Relaxed surfaces of In5Pr12As9 (P31m)

Miller indices refer to the conventional cell with roughly a = 7.4 Å, c = 15.5 Å. A slab's termination, or an adsorbate's site, needn't be the most stable one. Unless it was free, the lattice is the bulk crystal's, which may come from another functional.

A (2-1-13) slab (27 As, 15 In and 36 Pr atoms), relaxed in RPBE with the first 26 atoms held:
78
Lattice="13.0322 0 0 6.5161 19.3234 0 0 0 23.1655" pbc="T T F"
In 13.032 16.298 10.834
In 8.078 15.681 11.692
In 17.986 15.681 11.692
As 6.516 1.411 11.804
Pr 13.032 12.245 11.824
Pr 6.516 18.756 11.843
As 2.172 1.478 11.852
As 10.86 1.478 11.852
Pr 4.36 3.662 11.89
Pr 8.672 3.662 11.89
Pr 13.032 3.678 11.868
As 2.178 5.805 11.88
As 6.516 5.811 11.872
As 10.854 5.805 11.88
Pr 4.344 7.945 11.871
Pr 8.688 7.945 11.871
Pr 13.032 7.944 11.87
As 6.516 10.171 11.902
As 10.879 10.153 11.928
As 15.186 10.153 11.928
Pr 4.308 12.209 11.875
Pr 8.724 12.209 11.875
Pr 10.802 18.697 11.924
Pr 15.262 18.697 11.924
In 10.86 15.027 12.332
In 15.204 15.027 12.332
In 6.516 18.59 7.683
In 11.526 17.894 8.533
In 14.539 17.894 8.533
As 4.337 3.653 8.738
As 8.695 3.653 8.738
As 13.032 3.638 8.766
As 4.335 7.992 8.764
As 8.697 7.992 8.764
As 13.032 7.992 8.769
As 4.37 12.326 8.818
As 8.662 12.326 8.818
As 13.032 12.349 8.764
Pr 2.17 1.624 8.896
Pr 10.862 1.624 8.896
Pr 6.516 1.69 8.879
Pr 2.166 5.864 8.936
Pr 6.516 5.875 8.93
Pr 10.866 5.864 8.936
Pr 6.516 14.374 8.95
Pr 6.516 10.102 8.96
Pr 10.865 10.117 8.965
Pr 15.199 10.117 8.965
Pr 10.826 14.341 9.062
Pr 15.238 14.341 9.062
In 8.655 17.251 9.131
In 17.41 17.251 9.131
In 6.516 13.998 14.02
Pr 13.032 16.626 14.518
Pr 2.158 1.501 14.801
Pr 6.516 1.506 14.773
Pr 10.875 1.501 14.801
Pr 2.179 5.751 14.822
Pr 6.516 5.758 14.817
Pr 10.853 5.751 14.822
Pr 6.516 10.028 14.848
In 11.486 13.468 14.847
In 14.578 13.468 14.847
Pr 8.754 16.56 14.815
Pr 17.31 16.56 14.815
Pr 10.828 9.966 14.867
Pr 15.237 9.966 14.867
As 6.516 18.542 14.926
As 4.341 3.624 14.992
As 8.691 3.624 14.992
As 13.032 3.629 14.989
As 4.357 7.978 15
As 8.675 7.978 15
As 13.032 7.986 15.03
As 10.857 18.626 14.966
As 15.208 18.626 14.966
In 4.297 12.691 15.555
In 8.735 12.691 15.555

A (2-1-13) slab (27 As, 15 In and 36 Pr atoms), relaxed in RPBE with the first 50 atoms held:
78
Lattice="13.0322 0 0 6.5161 19.3234 0 0 0 23.1655" pbc="T T F"
In 6.516 18.59 6.433
In 11.526 17.894 7.283
In 14.539 17.894 7.283
As 13.032 3.638 7.516
As 4.337 3.653 7.488
As 8.695 3.653 7.488
As 4.335 7.992 7.514
As 8.697 7.992 7.514
As 13.032 7.992 7.519
As 13.032 12.349 7.514
Pr 2.17 1.624 7.646
Pr 10.862 1.624 7.646
Pr 6.516 1.69 7.629
As 4.37 12.326 7.568
As 8.662 12.326 7.568
Pr 2.166 5.864 7.686
Pr 6.516 5.875 7.68
Pr 10.866 5.864 7.686
Pr 6.516 10.102 7.71
Pr 10.865 10.117 7.715
Pr 15.199 10.117 7.715
Pr 6.516 14.374 7.7
Pr 10.826 14.341 7.812
Pr 15.238 14.341 7.812
In 8.655 17.251 7.881
In 17.41 17.251 7.881
In 13.032 16.298 9.584
In 8.078 15.681 10.442
In 17.986 15.681 10.442
As 6.516 1.411 10.554
As 2.172 1.478 10.602
As 10.86 1.478 10.602
Pr 4.36 3.662 10.64
Pr 8.672 3.662 10.64
Pr 13.032 3.678 10.618
As 2.178 5.805 10.63
As 6.516 5.811 10.622
As 10.854 5.805 10.63
Pr 4.344 7.945 10.621
Pr 8.688 7.945 10.621
Pr 13.032 7.944 10.62
Pr 4.308 12.209 10.625
Pr 8.724 12.209 10.625
Pr 13.032 12.245 10.574
Pr 6.516 18.756 10.593
As 6.516 10.171 10.652
As 10.879 10.153 10.678
As 15.186 10.153 10.678
Pr 10.802 18.697 10.674
Pr 15.262 18.697 10.674
In 10.866 14.935 11.158
In 15.198 14.935 11.158
In 6.516 14.011 12.773
Pr 13.032 16.621 13.268
Pr 6.516 1.501 13.523
Pr 2.158 1.5 13.551
Pr 10.875 1.5 13.551
Pr 2.18 5.746 13.572
Pr 10.852 5.746 13.572
Pr 6.516 5.754 13.568
Pr 6.516 10.02 13.599
Pr 10.828 9.957 13.619
Pr 15.236 9.957 13.619
Pr 8.747 16.558 13.57
Pr 17.318 16.558 13.57
As 4.342 3.619 13.742
As 8.69 3.619 13.742
As 13.032 3.626 13.739
In 11.506 13.45 13.689
In 14.559 13.45 13.689
As 6.516 18.544 13.685
As 10.855 18.622 13.714
As 15.209 18.622 13.714
As 4.357 7.971 13.752
As 8.676 7.971 13.752
As 13.032 7.976 13.778
In 4.306 12.668 14.294
In 8.726 12.668 14.294

A (2-1-13) slab (27 As, 15 In and 36 Pr atoms), relaxed in RPBE with the first 51 atoms held:
78
Lattice="13.0322 0 0 6.5161 19.3234 0 0 0 23.1655" pbc="T T F"
In 4.297 12.691 6.361
In 8.735 12.691 6.361
As 4.341 3.624 6.924
As 8.691 3.624 6.924
As 13.032 3.629 6.926
As 4.357 7.978 6.915
As 8.675 7.978 6.915
As 13.032 7.986 6.886
As 10.857 18.626 6.95
As 15.208 18.626 6.95
Pr 10.828 9.966 7.049
Pr 15.237 9.966 7.049
As 6.516 18.542 6.989
Pr 2.158 1.501 7.115
Pr 6.516 1.506 7.143
Pr 10.875 1.501 7.115
Pr 2.179 5.751 7.093
Pr 6.516 5.758 7.098
Pr 10.853 5.751 7.093
Pr 6.516 10.028 7.067
In 11.486 13.468 7.069
In 14.578 13.468 7.069
Pr 8.754 16.56 7.1
Pr 17.31 16.56 7.1
Pr 13.032 16.626 7.398
In 6.516 13.998 7.895
In 10.86 15.027 9.584
In 15.204 15.027 9.584
Pr 4.36 3.662 10.025
Pr 8.672 3.662 10.025
Pr 13.032 3.678 10.047
As 2.178 5.805 10.035
As 6.516 5.811 10.043
As 10.854 5.805 10.035
Pr 4.344 7.945 10.044
Pr 8.688 7.945 10.044
Pr 13.032 7.944 10.045
As 6.516 10.171 10.014
As 10.879 10.153 9.988
As 15.186 10.153 9.988
Pr 4.308 12.209 10.041
Pr 8.724 12.209 10.041
Pr 10.802 18.697 9.991
Pr 15.262 18.697 9.991
As 6.516 1.411 10.111
As 2.172 1.478 10.063
As 10.86 1.478 10.063
Pr 13.032 12.245 10.092
Pr 6.516 18.756 10.072
In 8.078 15.681 10.224
In 17.986 15.681 10.224
In 13.032 16.368 11.054
Pr 10.826 14.352 12.843
Pr 15.238 14.352 12.843
In 8.654 17.254 12.783
In 17.41 17.254 12.783
Pr 2.172 1.627 13.021
Pr 10.86 1.627 13.021
Pr 6.516 1.692 13.037
Pr 2.166 5.866 12.979
Pr 6.516 5.882 12.986
Pr 10.867 5.866 12.979
Pr 6.516 10.104 12.955
Pr 10.865 10.123 12.951
Pr 15.2 10.123 12.951
Pr 6.516 14.38 12.968
As 13.032 3.639 13.15
As 13.032 7.996 13.147
As 4.37 12.332 13.097
As 8.662 12.332 13.097
As 13.032 12.36 13.147
As 4.338 3.657 13.177
As 8.694 3.657 13.177
As 4.333 7.997 13.151
As 8.699 7.997 13.151
In 11.524 17.901 13.389
In 14.541 17.901 13.389
In 6.516 18.594 14.23

A (2-1-13) slab with H added as an adsorbate (27 As, 1 H, 15 In and 36 Pr atoms), relaxed in RPBE with the first 51 atoms held:
79
Lattice="13.0322 0 0 6.5161 19.3234 0 0 0 23.1655" pbc="T T F"
In 4.297 12.691 6.361
In 8.735 12.691 6.361
As 4.341 3.624 6.924
As 8.691 3.624 6.924
As 13.032 3.629 6.926
As 4.357 7.978 6.915
As 8.675 7.978 6.915
As 13.032 7.986 6.886
As 10.857 18.626 6.95
As 15.208 18.626 6.95
Pr 10.828 9.966 7.049
Pr 15.237 9.966 7.049
As 6.516 18.542 6.989
Pr 2.158 1.501 7.115
Pr 6.516 1.506 7.143
Pr 10.875 1.501 7.115
Pr 2.179 5.751 7.093
Pr 6.516 5.758 7.098
Pr 10.853 5.751 7.093
Pr 6.516 10.028 7.067
In 11.486 13.468 7.069
In 14.578 13.468 7.069
Pr 8.754 16.56 7.1
Pr 17.31 16.56 7.1
Pr 13.032 16.626 7.398
In 6.516 13.998 7.895
In 10.86 15.027 9.584
In 15.204 15.027 9.584
Pr 4.36 3.662 10.025
Pr 8.672 3.662 10.025
Pr 13.032 3.678 10.047
As 2.178 5.805 10.035
As 6.516 5.811 10.043
As 10.854 5.805 10.035
Pr 4.344 7.945 10.044
Pr 8.688 7.945 10.044
Pr 13.032 7.944 10.045
As 6.516 10.171 10.014
As 10.879 10.153 9.988
As 15.186 10.153 9.988
Pr 4.308 12.209 10.041
Pr 8.724 12.209 10.041
Pr 10.802 18.697 9.991
Pr 15.262 18.697 9.991
As 6.516 1.411 10.111
As 2.172 1.478 10.063
As 10.86 1.478 10.063
Pr 13.032 12.245 10.092
Pr 6.516 18.756 10.072
In 8.078 15.681 10.224
In 17.986 15.681 10.224
In 13.032 16.364 11.069
H 13.032 0.483 12.353
Pr 10.832 14.321 12.847
Pr 15.232 14.321 12.847
In 8.701 17.181 12.825
In 17.363 17.181 12.825
Pr 2.081 1.584 12.991
Pr 10.951 1.584 12.991
Pr 6.516 1.681 13.039
Pr 2.17 5.847 12.985
Pr 10.862 5.847 12.985
Pr 6.516 5.853 12.986
Pr 6.516 10.095 12.956
Pr 10.86 10.102 12.952
Pr 15.204 10.102 12.952
Pr 6.516 14.371 12.98
As 4.34 7.981 13.148
As 8.692 7.981 13.148
As 13.032 7.994 13.144
As 4.372 12.32 13.099
As 8.66 12.32 13.099
As 4.334 3.629 13.17
As 8.698 3.629 13.17
As 13.032 3.683 13.162
As 13.032 12.332 13.152
In 11.522 17.857 13.407
In 14.542 17.857 13.407
In 6.516 18.565 14.239

A (2-1-13) slab with H added as an adsorbate (27 As, 1 H, 15 In and 36 Pr atoms), relaxed in RPBE with the first 50 atoms held:
79
Lattice="13.0322 0 0 6.5161 19.3234 0 0 0 23.1655" pbc="T T F"
In 6.516 18.59 6.433
In 11.526 17.894 7.283
In 14.539 17.894 7.283
As 13.032 3.638 7.516
As 4.337 3.653 7.488
As 8.695 3.653 7.488
As 4.335 7.992 7.514
As 8.697 7.992 7.514
As 13.032 7.992 7.519
As 13.032 12.349 7.514
Pr 2.17 1.624 7.646
Pr 10.862 1.624 7.646
Pr 6.516 1.69 7.629
As 4.37 12.326 7.568
As 8.662 12.326 7.568
Pr 2.166 5.864 7.686
Pr 6.516 5.875 7.68
Pr 10.866 5.864 7.686
Pr 6.516 10.102 7.71
Pr 10.865 10.117 7.715
Pr 15.199 10.117 7.715
Pr 6.516 14.374 7.7
Pr 10.826 14.341 7.812
Pr 15.238 14.341 7.812
In 8.655 17.251 7.881
In 17.41 17.251 7.881
In 13.032 16.298 9.584
In 8.078 15.681 10.442
In 17.986 15.681 10.442
As 6.516 1.411 10.554
As 2.172 1.478 10.602
As 10.86 1.478 10.602
Pr 4.36 3.662 10.64
Pr 8.672 3.662 10.64
Pr 13.032 3.678 10.618
As 2.178 5.805 10.63
As 6.516 5.811 10.622
As 10.854 5.805 10.63
Pr 4.344 7.945 10.621
Pr 8.688 7.945 10.621
Pr 13.032 7.944 10.62
Pr 4.308 12.209 10.625
Pr 8.724 12.209 10.625
Pr 13.032 12.245 10.574
Pr 6.516 18.756 10.593
As 6.516 10.171 10.652
As 10.879 10.153 10.678
As 15.186 10.153 10.678
Pr 10.802 18.697 10.674
Pr 15.262 18.697 10.674
In 10.886 14.938 11.153
In 15.178 14.938 11.153
In 6.516 14.041 12.698
Pr 13.032 16.601 13.294
Pr 6.516 1.492 13.523
Pr 2.159 1.504 13.55
Pr 10.873 1.504 13.55
Pr 2.178 5.739 13.572
Pr 10.854 5.739 13.572
Pr 6.516 5.75 13.569
Pr 6.516 9.998 13.592
Pr 10.819 9.952 13.624
Pr 15.245 9.952 13.624
Pr 8.738 16.572 13.573
Pr 17.327 16.572 13.573
As 4.346 3.616 13.74
As 8.686 3.616 13.74
As 13.032 3.627 13.74
In 11.392 13.424 13.65
In 14.672 13.424 13.65
As 6.516 18.556 13.686
As 10.851 18.615 13.718
As 15.213 18.615 13.718
As 4.346 7.959 13.757
As 8.686 7.959 13.757
As 13.032 7.978 13.774
In 4.437 12.65 14.375
In 8.596 12.65 14.375
H 13.032 14.582 14.512
